Relaxed structures from a DFT study of SiH3Me adsorbed on α-cristobalite SiO2(101) with 4.9 single silanols per nm²

They can include metastable forms and reference structures, such as a clean host or a free molecule. Learned potentials proposed many of the starting structures, and made any amorphous part.

A slab (CH22O64Si33), relaxed in r2SCAN+rVV10 with the first 40 atoms held:
120
Lattice="12.8567 0 0 -2.0524 12.6918 0 0 0 29" pbc="T T F"
H 7.08 2.814 5
H 3.353 5.987 5
H -0.375 9.16 5
H 8.755 12.333 5
H 1.73 0.184 5.474
H 10.859 3.357 5.474
H 7.132 6.53 5.474
H 3.405 9.703 5.474
O 5.86 1.102 6.332
O 2.133 4.275 6.332
O 11.262 7.448 6.332
O 7.535 10.621 6.332
Si 6.589 2.542 6.355
Si 2.862 5.715 6.355
Si -0.866 8.888 6.355
Si 8.264 12.061 6.355
Si 2.254 0.294 6.843
O 9.267 0.518 6.773
Si 11.383 3.467 6.843
O 5.539 3.691 6.773
Si 7.656 6.64 6.843
O 1.812 6.864 6.773
Si 3.929 9.813 6.843
O 10.941 10.037 6.773
O 0 2.816 6.898
O 9.129 5.989 6.898
O 5.402 9.162 6.898
O 1.675 12.335 6.898
Si 5.232 0.017 7.345
O 2.383 1.84 7.29
Si 1.505 3.19 7.345
O 11.512 5.013 7.29
Si 10.634 6.363 7.345
O 7.785 8.186 7.29
Si 6.907 9.536 7.345
O 4.058 11.358 7.29
O 7.806 2.577 7.414
O 4.078 5.75 7.414
O 0.351 8.923 7.414
O 9.48 12.096 7.414
Si 9.106 1.719 7.852
O 10.408 2.675 7.864
Si 5.378 4.891 7.853
O 6.679 5.848 7.863
Si 1.65 8.064 7.852
O 2.953 9.019 7.864
Si 10.781 11.239 7.851
O -0.775 12.195 7.863
O 5.25 0.665 8.819
O 1.524 3.833 8.823
O 10.655 7.008 8.822
O 6.908 10.17 8.832
O 5.192 4.307 9.348
O 1.448 7.488 9.347
O 8.924 1.145 9.352
O 10.598 10.665 9.351
O 0.063 2.181 10.247
O 9.178 5.361 10.234
O 1.75 11.695 10.243
Si 4.575 0.427 10.26
Si 0.849 3.598 10.264
Si 9.974 6.771 10.26
O 5.46 8.538 10.292
Si 6.251 9.95 10.287
O 3.552 1.633 10.587
O -0.167 4.809 10.592
O 8.963 7.985 10.59
O 5.252 11.172 10.633
Si 9.396 1.375 10.884
Si 5.66 4.527 10.884
Si 1.928 7.697 10.881
Si 11.076 10.882 10.884
O 7.132 3.92 11.145
O 3.393 7.07 11.112
O -0.31 10.277 11.141
O 10.862 0.76 11.153
O 9.519 2.944 11.242
O 5.777 6.095 11.241
O 2.058 9.263 11.248
O -1.673 12.448 11.259
O 5.737 0.467 11.383
Si 12.41 1.136 11.385
O 2.007 3.62 11.393
Si 8.676 4.314 11.373
O 11.13 6.787 11.391
Si 4.931 7.462 11.393
O 7.427 9.972 11.402
Si 1.24 10.647 11.378
Si 3.329 2.753 11.74
Si -0.401 5.928 11.743
Si 8.747 9.102 11.743
O 8.339 0.61 11.841
O 4.603 3.743 11.829
O 0.868 6.925 11.832
O 10.023 10.095 11.828
Si 5.008 12.311 11.762
O -0.21 1.811 12.85
O 8.911 4.993 12.836
O 1.475 11.321 12.843
O 5.092 8.083 12.883
H 0.7 1.776 13.177
O 2.974 2.028 13.155
H 9.818 4.95 13.171
O -0.756 5.204 13.158
H 5.985 8.141 13.243
O 8.431 8.393 13.173
H 2.376 11.265 13.189
O 4.632 11.658 13.2
H 3.389 1.179 13.34
H -0.348 4.352 13.341
H 8.803 7.52 13.337
H 5.209 10.992 13.595
H 9.112 11.351 13.824
H 7.866 12.602 13.896
C 8.454 11.904 14.495
H 6.396 10.05 14.556
H 9.079 12.489 15.171
Si 7.346 10.763 15.463
H 8.101 9.719 16.195
H 6.514 11.522 16.43

A slab (CH22O64Si33), relaxed in r2SCAN+rVV10 with the first 40 atoms held:
120
Lattice="12.8567 0 0 -2.0524 12.6918 0 0 0 29" pbc="T T F"
H 7.08 2.814 5
H 3.353 5.987 5
H -0.375 9.16 5
H 8.755 12.333 5
H 1.73 0.184 5.474
H 10.859 3.357 5.474
H 7.132 6.53 5.474
H 3.405 9.703 5.474
O 5.86 1.102 6.332
O 2.133 4.275 6.332
O 11.262 7.448 6.332
O 7.535 10.621 6.332
Si 6.589 2.542 6.355
Si 2.862 5.715 6.355
Si -0.866 8.888 6.355
Si 8.264 12.061 6.355
Si 2.254 0.294 6.843
O 9.267 0.518 6.773
Si 11.383 3.467 6.843
O 5.539 3.691 6.773
Si 7.656 6.64 6.843
O 1.812 6.864 6.773
Si 3.929 9.813 6.843
O 10.941 10.037 6.773
O 0 2.816 6.898
O 9.129 5.989 6.898
O 5.402 9.162 6.898
O 1.675 12.335 6.898
Si 5.232 0.017 7.345
O 2.383 1.84 7.29
Si 1.505 3.19 7.345
O 11.512 5.013 7.29
Si 10.634 6.363 7.345
O 7.785 8.186 7.29
Si 6.907 9.536 7.345
O 4.058 11.358 7.29
O 7.806 2.577 7.414
O 4.078 5.75 7.414
O 0.351 8.923 7.414
O 9.48 12.096 7.414
Si 9.105 1.718 7.853
O 10.407 2.675 7.863
Si 5.377 4.891 7.853
O 6.68 5.847 7.864
Si 1.652 8.065 7.851
O 2.953 9.022 7.864
Si 10.78 11.239 7.851
O -0.774 12.194 7.863
O 5.251 0.66 8.823
O 1.525 3.836 8.822
O 10.634 6.999 8.83
O 6.924 10.183 8.82
O 8.92 1.133 9.348
O 5.176 4.314 9.348
O 1.467 7.493 9.351
O 10.598 10.665 9.351
O 0.045 2.192 10.235
O 5.472 8.525 10.245
O 1.736 11.702 10.246
Si 4.574 0.426 10.263
Si 0.844 3.601 10.259
O 9.184 5.369 10.291
Si 9.975 6.781 10.286
Si 6.248 9.947 10.261
O 3.559 1.638 10.589
O -0.166 4.817 10.588
O 8.978 8.004 10.631
O 5.226 11.154 10.588
Si 9.387 1.356 10.884
Si 5.655 4.525 10.882
Si 1.943 7.711 10.885
Si 11.07 10.897 10.883
O 10.858 0.749 11.146
O 7.12 3.901 11.117
O 3.413 7.104 11.142
O 9.504 2.925 11.238
O 5.782 6.092 11.248
O -0.322 10.281 11.154
O -1.663 12.466 11.239
O 2.053 9.277 11.258
O 5.733 0.449 11.393
Si 12.402 1.143 11.374
O 2 3.616 11.391
Si 8.659 4.293 11.394
O 11.152 6.804 11.4
Si 4.963 7.474 11.379
O 7.408 9.984 11.386
Si 1.227 10.657 11.384
Si 3.325 2.756 11.741
Si -0.386 5.933 11.742
Si 5.003 12.275 11.74
O 8.329 0.574 11.829
O 4.594 3.753 11.832
O 0.889 6.927 11.83
Si 8.735 9.141 11.762
O 10.01 10.135 11.839
O -0.218 1.819 12.838
O 5.196 8.146 12.845
O 1.465 11.334 12.849
O 8.826 4.913 12.883
H 0.689 1.778 13.17
O 2.97 2.029 13.155
H 9.721 4.977 13.237
O -0.71 5.225 13.169
H 6.096 8.087 13.194
O 8.367 8.487 13.202
H 2.376 11.298 13.175
O 4.646 11.553 13.156
H 3.375 1.174 13.335
H -0.332 4.356 13.343
H 5.069 10.71 13.35
H 8.948 7.822 13.593
H -0.11 8.273 13.754
H -1.359 9.504 13.967
C -0.728 8.785 14.492
H 10.12 6.879 14.588
H -0.063 9.344 15.154
Si 11.094 7.588 15.474
H -0.95 6.541 16.139
H 10.292 8.299 16.502

A slab (CH22O64Si33), relaxed in r2SCAN+rVV10 with the first 40 atoms held:
120
Lattice="12.8567 0 0 -2.0524 12.6918 0 0 0 29" pbc="T T F"
H 7.08 2.814 5
H 3.353 5.987 5
H -0.375 9.16 5
H 8.755 12.333 5
H 1.73 0.184 5.474
H 10.859 3.357 5.474
H 7.132 6.53 5.474
H 3.405 9.703 5.474
O 5.86 1.102 6.332
O 2.133 4.275 6.332
O 11.262 7.448 6.332
O 7.535 10.621 6.332
Si 6.589 2.542 6.355
Si 2.862 5.715 6.355
Si -0.866 8.888 6.355
Si 8.264 12.061 6.355
Si 2.254 0.294 6.843
O 9.267 0.518 6.773
Si 11.383 3.467 6.843
O 5.539 3.691 6.773
Si 7.656 6.64 6.843
O 1.812 6.864 6.773
Si 3.929 9.813 6.843
O 10.941 10.037 6.773
O 0 2.816 6.898
O 9.129 5.989 6.898
O 5.402 9.162 6.898
O 1.675 12.335 6.898
Si 5.232 0.017 7.345
O 2.383 1.84 7.29
Si 1.505 3.19 7.345
O 11.512 5.013 7.29
Si 10.634 6.363 7.345
O 7.785 8.186 7.29
Si 6.907 9.536 7.345
O 4.058 11.358 7.29
O 7.806 2.577 7.414
O 4.078 5.75 7.414
O 0.351 8.923 7.414
O 9.48 12.096 7.414
Si 9.106 1.718 7.853
O 10.407 2.676 7.863
Si 5.377 4.892 7.853
O 6.679 5.848 7.863
Si 1.651 8.065 7.853
O 2.952 9.021 7.863
Si 10.78 11.238 7.853
O -0.775 12.194 7.863
O 5.247 0.659 8.824
O 1.518 3.834 8.823
O 10.649 7.008 8.823
O 6.923 10.179 8.823
O 8.927 1.138 9.351
O 5.184 4.321 9.352
O 1.463 7.492 9.353
O 10.589 10.662 9.35
O 0.039 2.197 10.248
O 9.155 5.381 10.242
O 5.442 8.543 10.248
O 1.713 11.715 10.247
Si 4.562 0.433 10.263
Si 0.833 3.609 10.261
Si 9.962 6.785 10.261
Si 6.238 9.954 10.261
O 3.556 1.655 10.584
O -0.175 4.828 10.584
O 8.957 8.007 10.583
O 5.232 11.176 10.581
Si 9.379 1.381 10.889
Si 5.644 4.546 10.891
Si 1.919 7.718 10.892
Si 11.049 10.888 10.888
O 10.846 0.777 11.179
O 9.492 2.954 11.22
O 7.112 3.937 11.153
O 3.388 7.113 11.161
O -0.339 10.282 11.155
O -1.693 12.458 11.244
O 5.762 6.115 11.251
O 2.036 9.287 11.25
O 5.717 0.451 11.397
Si 12.399 1.149 11.389
O 1.991 3.63 11.391
Si 8.659 4.325 11.376
O 11.118 6.799 11.393
Si 4.937 7.495 11.385
O 7.395 9.977 11.395
Si 1.208 10.665 11.383
Si 3.316 2.769 11.738
Si -0.412 5.939 11.742
Si 8.72 9.115 11.743
Si 4.995 12.288 11.738
O 8.31 0.604 11.827
O 4.583 3.769 11.835
O 0.855 6.941 11.833
O 9.989 10.113 11.835
O 8.897 4.995 12.841
O 5.179 8.172 12.848
O 1.442 11.34 12.848
O -0.188 1.812 12.853
O 2.955 2.04 13.15
H 0.733 1.792 13.153
H 9.789 4.909 13.202
O -0.76 5.21 13.155
H 6.085 8.124 13.183
O 8.368 8.383 13.154
H 2.345 11.291 13.19
O 4.662 11.556 13.153
H 3.377 1.197 13.345
H -0.351 4.359 13.342
H 8.775 7.528 13.331
H 5.059 10.694 13.322
H 7.913 11.799 13.378
H 9.926 2.107 13.918
H 9.451 12.161 14.161
C 8.374 12.091 14.322
Si 9.737 1.028 14.922
H 8.194 11.3 15.052
H 8.284 0.918 15.207
H 10.424 1.453 16.17

A slab (CH22O64Si33), relaxed in r2SCAN+rVV10 with the first 40 atoms held:
120
Lattice="12.8567 0 0 -2.0524 12.6918 0 0 0 29" pbc="T T F"
H 7.08 2.814 5
H 3.353 5.987 5
H -0.375 9.16 5
H 8.755 12.333 5
H 1.73 0.184 5.474
H 10.859 3.357 5.474
H 7.132 6.53 5.474
H 3.405 9.703 5.474
O 5.86 1.102 6.332
O 2.133 4.275 6.332
O 11.262 7.448 6.332
O 7.535 10.621 6.332
Si 6.589 2.542 6.355
Si 2.862 5.715 6.355
Si -0.866 8.888 6.355
Si 8.264 12.061 6.355
Si 2.254 0.294 6.843
O 9.267 0.518 6.773
Si 11.383 3.467 6.843
O 5.539 3.691 6.773
Si 7.656 6.64 6.843
O 1.812 6.864 6.773
Si 3.929 9.813 6.843
O 10.941 10.037 6.773
O 0 2.816 6.898
O 9.129 5.989 6.898
O 5.402 9.162 6.898
O 1.675 12.335 6.898
Si 5.232 0.017 7.345
O 2.383 1.84 7.29
Si 1.505 3.19 7.345
O 11.512 5.013 7.29
Si 10.634 6.363 7.345
O 7.785 8.186 7.29
Si 6.907 9.536 7.345
O 4.058 11.358 7.29
O 7.806 2.577 7.414
O 4.078 5.75 7.414
O 0.351 8.923 7.414
O 9.48 12.096 7.414
Si 9.105 1.718 7.853
O 10.407 2.674 7.864
Si 5.379 4.893 7.851
O 6.68 5.849 7.864
Si 1.651 8.066 7.852
O 2.953 9.021 7.863
Si 10.78 11.237 7.853
O -0.776 12.194 7.863
O 5.253 0.662 8.822
O 1.506 3.824 8.831
O 10.652 7.011 8.819
O 6.926 10.179 8.823
O 8.904 1.141 9.348
O 10.594 10.652 9.348
O 5.196 4.319 9.351
O 1.469 7.492 9.352
O 9.203 5.35 10.243
O 5.465 8.527 10.247
O 1.723 11.707 10.234
Si 4.572 0.425 10.259
O 0.056 2.193 10.291
Si 0.848 3.605 10.287
Si 9.977 6.773 10.26
Si 6.25 9.944 10.264
O 3.561 1.64 10.588
O -0.15 4.827 10.631
O 8.954 7.979 10.588
O 5.234 11.154 10.592
Si 9.383 1.351 10.882
Si 5.673 4.536 10.884
Si 1.941 7.722 10.884
Si 11.062 10.873 10.884
O 10.848 0.726 11.116
O 7.143 3.931 11.141
O -0.323 10.266 11.145
O 9.512 2.918 11.248
O 3.406 7.106 11.153
O 2.064 9.29 11.242
O -1.677 12.441 11.239
O 5.78 6.102 11.26
O 5.728 0.442 11.392
Si 12.387 1.118 11.394
O 2.024 3.627 11.401
Si 8.693 4.301 11.378
O 11.138 6.811 11.383
Si 4.955 7.482 11.385
O 7.409 9.966 11.393
Si 1.221 10.66 11.373
Si 3.344 2.757 11.742
Si 8.731 9.099 11.74
Si 5.001 12.274 11.742
O 8.322 0.579 11.832
O 4.619 3.749 11.829
Si -0.394 5.965 11.762
O 0.883 6.957 11.841
O 10.005 10.09 11.829
O 8.928 4.976 12.843
O 5.191 8.158 12.85
O 1.456 11.339 12.836
O 12.554 1.739 12.883
H 0.592 1.795 13.239
O 3.024 2.046 13.17
H 9.829 4.921 13.189
O -0.768 5.31 13.199
H 6.101 8.123 13.177
O 8.375 8.375 13.155
H 2.363 11.297 13.171
O 4.646 11.55 13.158
H 3.399 1.175 13.337
H 8.791 7.527 13.342
H 5.053 10.696 13.339
H -0.188 4.646 13.593
H 3.709 5.031 13.817
H 2.458 6.276 13.905
C 3.052 5.578 14.495
H 1.004 3.713 14.559
H 3.681 6.161 15.171
Si 1.956 4.426 15.465
H 2.721 3.383 16.187
H 1.126 5.177 16.44
